Relaxed structures from a DFT study of these cases:
- a Si dangling bond (backed by three C) with added F near the interface of SiO2 on the polar faces of 4H-SiC (model 3)
- a Si dangling bond (backed by three C) near the interface of SiO2 on the polar faces of 4H-SiC (model 3)

They can include metastable forms and reference structures, such as a clean host or a free molecule. Learned potentials proposed many of the starting structures, and made any amorphous part.

A periodic cell (C91FH7O62Si119), relaxed in r2SCAN:
280
Lattice="11.0972 0 0 -0.4268 11.089 0 -0.2774 0.1456 26.3739" pbc="T T T"
C 4.121 4.499 0.597
C 3.271 7.487 0.58
C 0.036 0.055 0.739
C 8.03 0.791 0.663
C 5.027 1.528 0.689
C 1.957 2.186 0.743
C 10.127 3.014 0.719
C 7.133 3.767 0.669
C 1.152 5.223 0.735
C 5.507 9.648 0.667
C 9.295 5.969 0.783
C 6.31 6.711 0.75
C 0.331 8.175 0.782
C 8.508 8.986 0.811
C 2.413 10.412 0.833
Si 3.714 2.754 1.225
Si 9.77 1.265 1.265
Si 6.736 2.03 1.3
Si 0.724 3.5 1.326
Si 8.847 4.245 1.312
Si 5.848 4.984 1.295
Si 2.863 5.742 1.256
Si 8.027 7.206 1.334
Si 5.01 7.943 1.291
Si 4.187 10.887 1.273
Si -0.107 6.458 1.358
Si 2.027 8.66 1.365
Si 10.227 9.448 1.397
Si 7.172 10.186 1.36
Si 1.623 0.546 1.611
C 9.728 1.277 3.192
C 6.725 2.023 3.19
C 3.721 2.762 3.156
C 0.745 3.5 3.22
C 8.853 4.238 3.207
C 5.857 4.982 3.186
C 2.883 5.731 3.169
C -0.099 6.46 3.243
C 8.015 7.218 3.221
C 5.008 7.942 3.189
C 7.163 10.164 3.233
C 4.167 10.889 3.19
C 2.038 8.667 3.253
C 10.175 9.427 3.275
C 1.613 0.544 3.401
Si 6.299 0.299 3.84
Si 8.438 2.51 3.829
Si 5.435 3.257 3.811
Si 2.457 4.002 3.819
Si 7.575 5.476 3.829
Si 4.582 6.216 3.823
Si 6.722 8.433 3.84
Si 3.343 1.049 3.877
Si 0.309 1.794 3.898
Si 10.564 4.737 3.852
Si 1.609 6.944 3.863
Si 9.724 7.697 3.871
Si 3.741 9.17 3.853
Si 0.766 9.887 3.937
Si 8.878 10.653 3.865
C 6.3 0.294 5.735
C 8.436 2.512 5.729
C 5.442 3.256 5.713
C 2.462 4 5.726
C 10.571 4.739 5.748
C 7.577 5.476 5.727
C 4.586 6.217 5.722
C 6.721 8.428 5.736
C 3.739 9.173 5.75
C 3.329 1.045 5.765
C 0.32 1.788 5.779
C 1.611 6.951 5.758
C 9.719 7.695 5.763
C 0.76 9.901 5.811
C 8.868 10.647 5.758
Si 6.723 2.022 6.345
Si 5.865 4.984 6.344
Si 1.61 0.553 6.4
Si 9.712 1.284 6.379
Si 3.741 2.774 6.364
Si 0.757 3.514 6.38
Si 8.863 4.243 6.352
Si 2.887 5.721 6.37
Si -0.096 6.464 6.384
Si 8.007 7.2 6.363
Si 5.014 7.936 6.366
Si 2.041 8.669 6.405
Si 10.143 9.415 6.407
Si 7.156 10.149 6.365
Si 4.171 10.894 6.378
C 6.721 2.018 8.229
C 3.734 2.772 8.247
C 8.871 4.247 8.235
C 5.863 4.985 8.232
C 8.013 7.202 8.248
C 1.605 0.554 8.294
C 9.716 1.279 8.256
C 0.762 3.513 8.271
C 2.883 5.723 8.263
C -0.09 6.474 8.276
C 5.01 7.933 8.257
C 2.035 8.674 8.295
C 10.145 9.419 8.299
C 7.157 10.14 8.254
C 4.163 10.891 8.261
Si 7.155 3.753 8.834
Si 10.989 0.057 8.929
Si 8.008 0.782 8.861
Si 5.004 1.536 8.87
Si 2.041 2.282 8.917
Si 10.146 3.003 8.874
Si 4.153 4.489 8.886
Si 1.181 5.239 8.911
Si 9.299 5.979 8.88
Si 6.308 6.712 8.867
Si 3.307 7.438 8.921
Si 0.329 8.195 8.943
Si 8.443 8.915 8.918
Si 5.445 9.657 8.883
Si 2.458 10.402 8.915
C 8.001 0.77 10.735
C 7.16 3.755 10.699
C 6.317 6.715 10.748
C -0.115 0.065 10.842
C 4.993 1.535 10.755
C 2.044 2.288 10.826
C 10.147 2.993 10.754
C 4.145 4.49 10.781
C 1.175 5.242 10.813
C 9.316 5.983 10.767
C 3.297 7.433 10.832
C 8.453 8.906 10.833
C 5.441 9.65 10.769
C 2.453 10.406 10.81
C 0.335 8.209 10.865
Si 6.72 2.022 11.286
Si 8.877 4.246 11.312
Si 5.874 4.986 11.311
Si 1.606 0.56 11.442
Si 9.665 1.293 11.429
Si 0.738 3.515 11.414
Si 8.022 7.161 11.436
Si 5.021 7.92 11.394
Si 7.152 10.139 11.39
Si 4.17 10.892 11.392
Si 3.76 2.78 11.469
Si 2.871 5.703 11.477
Si -0.088 6.478 11.463
Si 2.049 8.698 11.494
Si 10.147 9.438 11.513
C 6.715 2.002 13.096
C 8.903 4.257 13.134
C 5.857 4.993 13.129
C 1.605 0.591 13.325
C 0.708 3.522 13.294
C 5.027 7.886 13.268
C 7.138 10.115 13.265
C 4.188 10.888 13.276
C 9.613 1.302 13.355
C 3.791 2.786 13.45
C 2.864 5.681 13.437
C -0.067 6.493 13.391
C 8.033 7.119 13.372
C 2.08 8.726 13.43
C 10.151 9.458 13.486
Si 6.32 0.339 13.776
Si 0.239 1.799 13.848
Si 3.36 1.029 13.921
Si 8.283 2.657 13.864
Si 5.647 3.305 13.895
Si 10.51 4.758 13.892
Si 7.538 5.268 13.89
Si 4.631 6.144 13.869
Si 6.738 8.36 13.851
Si 2.388 3.919 14.046
Si 1.653 7.001 14.042
Si 9.717 7.689 13.987
Si 3.853 9.166 13.967
Si 8.774 10.666 14.006
Si 0.808 9.996 14.075
C 7.164 3.732 15.115
O 6.438 0.559 15.393
O 3.425 0.852 15.544
O 0.093 1.868 15.461
O 10.207 4.805 15.519
O 4.849 5.943 15.481
O 6.693 8.258 15.476
F 9.723 7.657 15.591
O 4.218 9.152 15.601
O 8.45 10.69 15.638
O 2.051 3.641 15.679
O 1.793 7.199 15.675
O 1.019 10.249 15.719
H 7.17 3.724 16.2
Si 1.014 2.652 16.529
Si 5.539 8.751 16.501
Si 7.101 11.108 16.459
Si 2.404 0.172 16.6
Si 10.508 4.884 17.105
Si 4.705 6.047 17.079
Si 1.863 6.755 17.231
O 1.708 1.451 17.344
O 6.289 9.957 17.286
O 7.901 1.209 17.467
O 0.006 3.433 17.522
O 0.583 5.878 17.495
O 3.172 5.862 17.497
O 5.196 7.538 17.513
O 5.515 4.865 17.803
O 2.734 10.534 17.814
O 9.318 5.481 18.032
O 1.834 7.853 18.419
Si 7.602 1.669 18.965
O 7.041 3.182 19.019
Si 5.727 4.104 19.211
Si 9.63 6.266 19.445
O 10.513 7.644 19.427
Si 2.589 10.53 19.427
O 4.47 3.172 19.629
O 6.531 0.68 19.694
Si 0.914 8.218 19.715
O 8.999 1.607 19.784
O 1.163 9.83 19.834
O 3.84 9.614 19.922
O 8.182 6.673 20.019
O 3.072 0.936 20.066
O 5.98 5.219 20.352
O 10.428 5.17 20.356
O 5.888 7.874 20.512
Si 3.852 2.179 20.764
Si 6.776 6.554 20.793
Si 4.784 8.933 21.044
O 1.364 7.624 21.167
Si 6.283 0.6 21.307
Si 9.056 1.691 21.391
O 5.032 1.547 21.68
O 2.924 3.047 21.756
O 9.414 3.189 21.834
Si 10.36 4.494 21.821
O 5.584 10.159 21.762
O 10.133 0.66 22.002
O 7.61 1.232 21.988
O 3.822 8.123 22.05
O 2.795 5.696 22.092
Si 2.472 7.274 22.296
O 0.695 4.136 22.449
O 7.108 6.391 22.375
Si 2.297 4.251 22.625
O 9.649 5.568 22.776
O 8.738 9.638 23.252
Si 8.261 6 23.43
Si 9.503 11.057 23.441
O 2.015 7.597 23.856
O -0.125 11.015 24.11
O 2.709 4.188 24.208
O 8.67 7.28 24.31
Si 8.058 8.743 24.417
O 9.034 0.834 24.462
O 7.777 4.91 24.494
O 6.451 8.618 24.518
O 5.283 4.138 24.601
O 7.142 2.431 24.658
O 3.959 9.116 24.68
O 5.962 11.105 24.659
O 4.079 6.409 24.752
Si 3.168 7.735 25.045
Si 3.919 4.826 25.103
Si 7.595 0.994 25.184
Si 6.761 3.88 25.19
Si 5.385 9.677 25.185
Si 0.822 0.392 25.557
O 1.363 1.967 25.696
O 8.541 9.442 25.786
O 1.746 10.548 25.781
H 4.757 1.656 25.964
H 9.883 3.184 25.994
H 0.821 5.363 26.009
H 6.052 6.856 26.029
H 9.053 6.13 26.069
H 0.053 8.332 26.058

A periodic cell (C91FH7O62Si119), relaxed in HSE06:
280
Lattice="11.0972 0 0 -0.4268 11.089 0 -0.2774 0.1456 26.3739" pbc="T T T"
C 4.113 4.495 0.613
C 3.27 7.485 0.593
C 8.029 0.79 0.68
C 5.024 1.527 0.709
C 10.125 3.014 0.739
C 7.128 3.766 0.685
C 5.504 9.647 0.687
C 0.034 0.056 0.757
C 1.952 2.183 0.756
C 1.149 5.222 0.753
C 9.291 5.969 0.798
C 6.307 6.711 0.769
C 0.33 8.174 0.799
C 8.509 8.981 0.821
C 2.407 10.413 0.838
Si 3.708 2.752 1.245
Si 9.768 1.266 1.284
Si 6.732 2.028 1.317
Si 0.722 3.498 1.346
Si 8.843 4.244 1.328
Si 5.841 4.983 1.31
Si 2.86 5.741 1.272
Si 5.007 7.942 1.307
Si 4.183 10.885 1.289
Si -0.11 6.457 1.375
Si 8.024 7.206 1.354
Si 2.026 8.659 1.378
Si 10.226 9.447 1.414
Si 7.172 10.184 1.373
Si 1.622 0.545 1.629
C 9.726 1.276 3.205
C 6.724 2.022 3.204
C 3.718 2.761 3.17
C 0.743 3.499 3.236
C 8.85 4.237 3.22
C 5.854 4.981 3.198
C 2.881 5.731 3.182
C 8.013 7.217 3.237
C 5.005 7.942 3.202
C 7.163 10.163 3.244
C 4.165 10.888 3.203
C -0.101 6.46 3.257
C 2.037 8.667 3.264
C 10.174 9.427 3.289
C 1.611 0.544 3.418
Si 6.298 0.298 3.849
Si 8.436 2.509 3.839
Si 5.433 3.256 3.822
Si 2.455 4.002 3.831
Si 7.572 5.475 3.839
Si 4.58 6.216 3.834
Si 3.342 1.048 3.889
Si 0.308 1.794 3.91
Si 10.561 4.736 3.863
Si 1.607 6.944 3.873
Si 9.723 7.697 3.882
Si 6.719 8.432 3.851
Si 3.74 9.169 3.864
Si 0.765 9.886 3.948
Si 8.877 10.653 3.876
C 6.299 0.294 5.741
C 8.435 2.512 5.736
C 5.441 3.256 5.72
C 2.461 4.001 5.733
C 7.576 5.475 5.734
C 4.585 6.217 5.729
C 6.719 8.428 5.742
C 3.328 1.045 5.773
C 0.319 1.788 5.788
C 10.571 4.74 5.755
C 1.61 6.951 5.764
C 9.718 7.695 5.771
C 3.738 9.173 5.757
C 0.76 9.901 5.82
C 8.867 10.647 5.766
Si 6.722 2.022 6.348
Si 5.864 4.984 6.348
Si 1.61 0.553 6.404
Si 9.712 1.284 6.383
Si 3.74 2.774 6.368
Si 0.757 3.514 6.385
Si 8.862 4.243 6.355
Si 2.886 5.721 6.375
Si -0.097 6.465 6.388
Si 8.006 7.2 6.366
Si 5.012 7.936 6.37
Si 2.04 8.669 6.41
Si 10.142 9.415 6.412
Si 7.155 10.148 6.369
Si 4.171 10.894 6.382
C 6.72 2.018 8.229
C 3.733 2.772 8.248
C 8.872 4.248 8.235
C 5.862 4.985 8.233
C 8.014 7.203 8.248
C 1.605 0.554 8.296
C 9.716 1.279 8.256
C 0.762 3.514 8.272
C 2.882 5.724 8.264
C -0.09 6.475 8.276
C 5.009 7.933 8.258
C 2.035 8.674 8.297
C 10.145 9.419 8.301
C 7.157 10.139 8.255
C 4.162 10.891 8.262
Si 7.156 3.753 8.83
Si 10.989 0.058 8.928
Si 8.008 0.782 8.858
Si 5.003 1.536 8.867
Si 2.041 2.283 8.916
Si 10.147 3.003 8.87
Si 4.152 4.489 8.884
Si 1.18 5.239 8.91
Si 9.299 5.979 8.876
Si 6.308 6.712 8.863
Si 3.306 7.438 8.92
Si 0.33 8.196 8.943
Si 8.443 8.915 8.916
Si 5.444 9.657 8.881
Si 2.458 10.402 8.914
C 8.002 0.769 10.727
C 4.992 1.536 10.748
C 10.148 2.993 10.747
C 7.161 3.755 10.691
C 6.318 6.716 10.74
C -0.115 0.066 10.837
C 2.045 2.29 10.822
C 4.144 4.49 10.775
C 1.175 5.244 10.808
C 9.318 5.985 10.759
C 3.297 7.434 10.827
C 8.455 8.905 10.827
C 5.442 9.65 10.764
C 2.454 10.407 10.806
C 0.336 8.211 10.861
Si 6.721 2.022 11.272
Si 8.88 4.247 11.3
Si 5.874 4.987 11.296
Si 1.606 0.561 11.433
Si 9.665 1.295 11.421
Si 0.738 3.517 11.405
Si 8.023 7.16 11.427
Si 5.022 7.92 11.383
Si 7.153 10.139 11.379
Si 4.171 10.893 11.385
Si 3.761 2.78 11.463
Si 2.872 5.704 11.471
Si -0.086 6.479 11.457
Si 2.05 8.699 11.488
Si 10.148 9.44 11.505
C 6.716 2.001 13.079
C 8.908 4.259 13.119
C 5.858 4.994 13.11
C 1.606 0.595 13.314
C 9.61 1.307 13.345
C 0.709 3.525 13.282
C 5.029 7.885 13.254
C 7.14 10.114 13.251
C 4.191 10.888 13.266
C 3.797 2.788 13.439
C 2.864 5.682 13.426
C -0.065 6.496 13.382
C 8.034 7.114 13.357
C 2.083 8.729 13.421
C 10.153 9.462 13.472
Si 6.324 0.339 13.762
Si 0.239 1.803 13.833
Si 8.281 2.66 13.844
Si 6.74 8.358 13.831
Si 3.362 1.03 13.91
Si 5.651 3.307 13.873
Si 10.512 4.762 13.882
Si 7.538 5.266 13.867
Si 4.633 6.143 13.855
Si 2.389 3.919 14.03
Si 1.655 7.005 14.032
Si 9.717 7.692 13.971
Si 3.858 9.167 13.954
Si 8.774 10.668 13.989
Si 0.81 10 14.062
C 7.164 3.734 15.086
O 6.45 0.562 15.375
O 0.092 1.877 15.443
O 3.425 0.85 15.531
O 10.209 4.811 15.509
O 4.853 5.935 15.464
O 6.702 8.253 15.452
F 9.714 7.668 15.571
O 4.231 9.147 15.583
O 8.455 10.691 15.619
O 2.052 3.64 15.659
O 1.794 7.206 15.665
O 1.018 10.257 15.703
H 7.169 3.729 16.171
Si 7.108 11.104 16.44
Si 1.015 2.659 16.507
Si 5.552 8.743 16.477
Si 2.399 0.179 16.585
Si 10.515 4.892 17.093
Si 4.71 6.044 17.06
Si 1.866 6.766 17.22
O 1.706 1.459 17.321
O 6.299 9.949 17.259
O 7.905 1.196 17.456
O 0.014 3.442 17.503
O 0.591 5.884 17.478
O 3.177 5.879 17.481
O 5.214 7.53 17.487
O 5.506 4.856 17.786
O 2.718 10.545 17.808
O 9.335 5.485 18.032
O 1.833 7.852 18.416
Si 7.604 1.659 18.951
O 7.038 3.17 18.995
Si 5.732 4.1 19.193
Si 9.631 6.278 19.441
O 10.521 7.648 19.428
Si 2.584 10.539 19.42
O 4.475 3.177 19.628
O 6.531 0.679 19.679
Si 0.92 8.221 19.715
O 8.997 1.587 19.771
O 1.164 9.832 19.831
O 3.835 9.625 19.915
O 8.18 6.701 19.991
O 3.068 0.945 20.058
O 6.002 5.219 20.322
O 10.406 5.19 20.375
O 5.877 7.869 20.504
Si 3.852 2.184 20.757
Si 6.781 6.559 20.771
Si 4.78 8.938 21.031
O 1.372 7.633 21.168
Si 6.282 0.601 21.289
Si 9.059 1.672 21.377
O 5.031 1.542 21.663
O 5.589 10.16 21.739
O 2.933 3.057 21.752
O 9.44 3.164 21.807
Si 10.358 4.483 21.822
O 10.12 0.639 22.007
O 7.606 1.235 21.969
O 3.821 8.136 22.043
O 2.796 5.705 22.095
O 7.123 6.384 22.347
Si 2.478 7.282 22.297
O 0.703 4.142 22.432
Si 2.301 4.258 22.621
O 9.633 5.513 22.811
O 8.764 9.627 23.278
Si 8.245 5.989 23.428
Si 9.504 11.056 23.455
O 2.033 7.599 23.86
O -0.125 11.047 24.126
O 2.702 4.192 24.205
O 8.665 7.271 24.297
Si 8.072 8.735 24.435
O 9.02 0.816 24.473
O 7.72 4.934 24.503
O 6.466 8.634 24.539
O 5.259 4.098 24.629
O 7.159 2.437 24.676
O 3.974 9.102 24.698
O 5.951 11.112 24.687
O 4.08 6.395 24.772
Si 3.907 4.813 25.117
Si 3.178 7.725 25.056
Si 7.59 0.995 25.202
Si 6.745 3.875 25.207
Si 5.39 9.677 25.207
Si 0.821 0.402 25.578
O 1.363 1.971 25.73
O 8.556 9.409 25.812
O 1.742 10.559 25.805
H 4.754 1.655 25.986
H 9.883 3.182 26.015
H 0.817 5.359 26.03
H 6.049 6.857 26.049
H 9.044 6.134 26.083
H 0.05 8.331 26.077

A periodic cell (C91FH8O62Si119, charge -1), relaxed in r2SCAN:
281
Lattice="11.0972 0 0 -0.4268 11.089 0 -0.2774 0.1456 26.3739" pbc="T T T"
C 4.121 4.5 0.588
C 3.271 7.489 0.572
C 0.035 0.054 0.726
C 8.029 0.791 0.653
C 5.026 1.528 0.677
C 1.956 2.187 0.73
C 10.126 3.014 0.704
C 7.131 3.767 0.658
C 1.15 5.224 0.722
C 6.31 6.712 0.738
C 5.508 9.648 0.655
C 9.296 5.971 0.77
C 0.33 8.176 0.773
C 8.508 8.988 0.8
C 2.412 10.412 0.819
Si 3.713 2.754 1.22
Si 2.861 5.743 1.249
Si 9.77 1.266 1.259
Si 6.734 2.03 1.297
Si 0.722 3.5 1.316
Si 8.848 4.245 1.302
Si 5.848 4.985 1.292
Si 8.028 7.207 1.325
Si 5.011 7.944 1.285
Si 4.186 10.887 1.264
Si -0.107 6.459 1.353
Si 2.025 8.661 1.361
Si 10.227 9.448 1.393
Si 7.173 10.186 1.355
Si 1.622 0.547 1.601
C 3.719 2.763 3.144
C 9.729 1.276 3.179
C 6.726 2.022 3.18
C 0.742 3.5 3.205
C 8.854 4.238 3.189
C 5.857 4.983 3.175
C 2.88 5.734 3.153
C -0.1 6.462 3.232
C 8.016 7.22 3.207
C 5.008 7.944 3.176
C 2.037 8.668 3.243
C 7.164 10.163 3.221
C 4.167 10.887 3.172
C 10.174 9.427 3.267
C 1.61 0.543 3.388
Si 6.297 0.296 3.832
Si 8.441 2.512 3.82
Si 5.435 3.257 3.811
Si 2.453 4.006 3.809
Si 10.562 4.738 3.847
Si 7.579 5.477 3.819
Si 4.578 6.219 3.814
Si 6.721 8.432 3.836
Si 3.741 9.171 3.848
Si 3.342 1.045 3.866
Si 0.311 1.795 3.893
Si 1.608 6.946 3.86
Si 9.724 7.697 3.868
Si 0.765 9.887 3.934
Si 8.877 10.655 3.862
C 6.298 0.286 5.715
C 3.327 1.035 5.74
C 8.446 2.514 5.708
C 5.441 3.257 5.705
C 2.453 4.009 5.702
C 10.57 4.742 5.737
C 7.586 5.479 5.704
C 4.578 6.224 5.701
C 1.608 6.953 5.749
C 6.721 8.425 5.729
C 3.737 9.175 5.74
C 0.323 1.788 5.772
C 9.719 7.697 5.756
C 0.759 9.901 5.804
C 8.868 10.648 5.753
Si 6.735 2.012 6.33
Si 3.72 2.769 6.341
Si 5.87 5.002 6.325
Si 1.613 0.551 6.398
Si 9.715 1.288 6.378
Si 0.756 3.519 6.378
Si 8.862 4.244 6.353
Si 2.886 5.722 6.371
Si -0.096 6.465 6.383
Si 8.009 7.198 6.361
Si 5.009 7.937 6.365
Si 2.041 8.67 6.405
Si 10.142 9.415 6.407
Si 7.153 10.146 6.365
Si 4.171 10.896 6.38
C 6.779 1.964 8.172
C 3.64 2.748 8.175
C 8.87 4.249 8.231
C 5.883 5.069 8.166
C 8.025 7.208 8.246
C 1.598 0.54 8.292
C 9.731 1.277 8.254
C 0.744 3.519 8.268
C 2.879 5.727 8.258
C -0.092 6.476 8.274
C 5.004 7.948 8.255
C 2.034 8.676 8.294
C 10.145 9.418 8.297
C 7.161 10.126 8.253
C 4.161 10.893 8.257
Si 8.021 0.769 8.844
Si 7.134 3.751 8.839
Si 6.311 6.731 8.849
Si 10.993 0.053 8.925
Si 5.002 1.564 8.873
Si 2.017 2.278 8.896
Si 10.137 3.011 8.873
Si 4.167 4.469 8.884
Si 1.185 5.241 8.91
Si 9.298 5.972 8.878
Si 3.304 7.434 8.919
Si 0.331 8.195 8.94
Si 8.447 8.911 8.915
Si 5.437 9.666 8.882
Si 2.465 10.403 8.915
F 5.413 3.264 9.497
C 8.01 0.763 10.729
C 7.234 3.774 10.745
C 6.318 6.718 10.742
C -0.112 0.063 10.841
C 4.981 1.464 10.806
C 2.042 2.286 10.821
C 10.161 2.994 10.76
C 4.096 4.54 10.834
C 1.166 5.249 10.819
C 9.323 5.99 10.771
C 3.291 7.443 10.839
C 8.456 8.904 10.833
C 5.442 9.64 10.774
C 2.448 10.399 10.818
C 0.335 8.212 10.866
Si 6.73 2.015 11.296
Si 8.912 4.255 11.339
Si 5.878 4.99 11.322
Si 1.609 0.561 11.437
Si 9.669 1.294 11.421
Si 0.748 3.516 11.412
Si 8.021 7.158 11.432
Si 5.023 7.914 11.391
Si 7.154 10.138 11.384
Si 4.164 10.86 11.421
Si 3.757 2.778 11.478
Si 2.849 5.724 11.506
Si -0.09 6.484 11.463
Si 2.044 8.699 11.496
Si 10.148 9.439 11.511
C 6.725 1.996 13.114
C 5.862 4.994 13.145
C 8.925 4.263 13.167
C 1.609 0.592 13.329
C 0.718 3.523 13.303
C 5.028 7.884 13.275
C 7.141 10.114 13.266
C 4.187 10.868 13.308
C 9.618 1.303 13.354
C -0.063 6.497 13.389
C 8.028 7.115 13.368
C 2.078 8.723 13.447
C 3.793 2.784 13.473
C 2.856 5.691 13.475
C 10.154 9.465 13.482
Si 6.322 0.332 13.781
Si 0.243 1.8 13.844
Si 6.741 8.356 13.846
Si 3.363 1.025 13.931
Si 8.293 2.658 13.873
Si 5.653 3.303 13.902
Si 10.53 4.77 13.901
Si 7.544 5.271 13.897
Si 4.633 6.145 13.875
Si 9.713 7.69 14.018
Si 3.853 9.155 13.986
Si 8.779 10.667 13.997
Si 2.392 3.92 14.061
Si 1.64 7.003 14.057
Si 0.804 9.998 14.071
C 7.171 3.732 15.128
O 6.435 0.54 15.404
O 0.09 1.865 15.461
O 10.257 4.855 15.541
O 4.858 5.956 15.492
H 9.698 7.66 15.503
O 6.711 8.263 15.477
O 3.415 0.85 15.56
O 4.219 9.12 15.628
O 8.46 10.685 15.639
O 2.044 3.64 15.703
O 1.725 7.196 15.705
O 1.004 10.245 15.726
H 7.176 3.723 16.213
Si 1.005 2.644 16.532
Si 5.558 8.743 16.507
Si 7.11 11.099 16.456
Si 2.388 0.168 16.602
Si 10.529 4.881 17.126
Si 4.72 6.056 17.084
Si 1.86 6.755 17.252
O 6.309 9.948 17.299
O 1.691 1.441 17.357
O 7.905 1.202 17.468
O -0.014 3.413 17.532
O 3.188 5.893 17.512
O 5.241 7.531 17.534
O 0.615 5.841 17.583
O 5.512 4.858 17.805
O 2.718 10.53 17.821
O 9.325 5.5 18.027
O 1.824 7.866 18.431
Si 7.602 1.664 18.961
O 7.042 3.178 19.026
Si 5.727 4.1 19.21
Si 9.628 6.272 19.446
O 10.502 7.657 19.438
Si 2.58 10.531 19.43
O 4.47 3.168 19.632
O 6.528 0.679 19.693
Si 0.906 8.226 19.727
O 8.998 1.602 19.782
O 3.834 9.617 19.924
O 1.155 9.836 19.853
O 8.176 6.674 20.015
O 3.068 0.936 20.073
O 5.978 5.216 20.352
O 10.423 5.173 20.357
O 5.884 7.873 20.513
Si 3.851 2.178 20.766
Si 6.772 6.553 20.791
Si 4.778 8.932 21.043
O 1.352 7.625 21.177
Si 6.281 0.599 21.306
Si 9.054 1.689 21.388
O 5.03 1.545 21.682
O 2.923 3.048 21.756
O 9.41 3.189 21.829
Si 10.356 4.493 21.819
O 5.582 10.157 21.759
O 10.132 0.66 21.996
O 7.608 1.231 21.985
O 3.815 8.12 22.044
O 2.787 5.696 22.086
Si 2.466 7.274 22.299
O 0.693 4.133 22.443
O 7.107 6.389 22.37
Si 2.295 4.251 22.625
O 9.648 5.568 22.773
O 8.736 9.639 23.24
Si 8.258 5.999 23.428
Si 9.501 11.057 23.437
O 2.011 7.599 23.856
O -0.126 11.015 24.1
O 2.707 4.189 24.204
O 8.668 7.283 24.299
O 9.029 0.838 24.449
Si 8.055 8.745 24.409
O 7.775 4.906 24.483
O 6.448 8.619 24.5
O 7.135 2.43 24.645
O 5.282 4.143 24.588
O 5.963 11.103 24.645
O 4.074 6.41 24.738
O 3.96 9.114 24.667
Si 3.167 7.737 25.046
Si 3.92 4.828 25.101
Si 7.591 0.995 25.179
Si 6.757 3.878 25.186
Si 5.385 9.677 25.178
Si 0.822 0.39 25.551
O 1.363 1.964 25.681
O 8.536 9.447 25.772
O 1.745 10.544 25.766
H 4.757 1.658 25.953
H 9.883 3.179 25.979
H 0.816 5.366 25.997
H 6.051 6.855 26.017
H 0.053 8.334 26.049
H 9.059 6.132 26.056
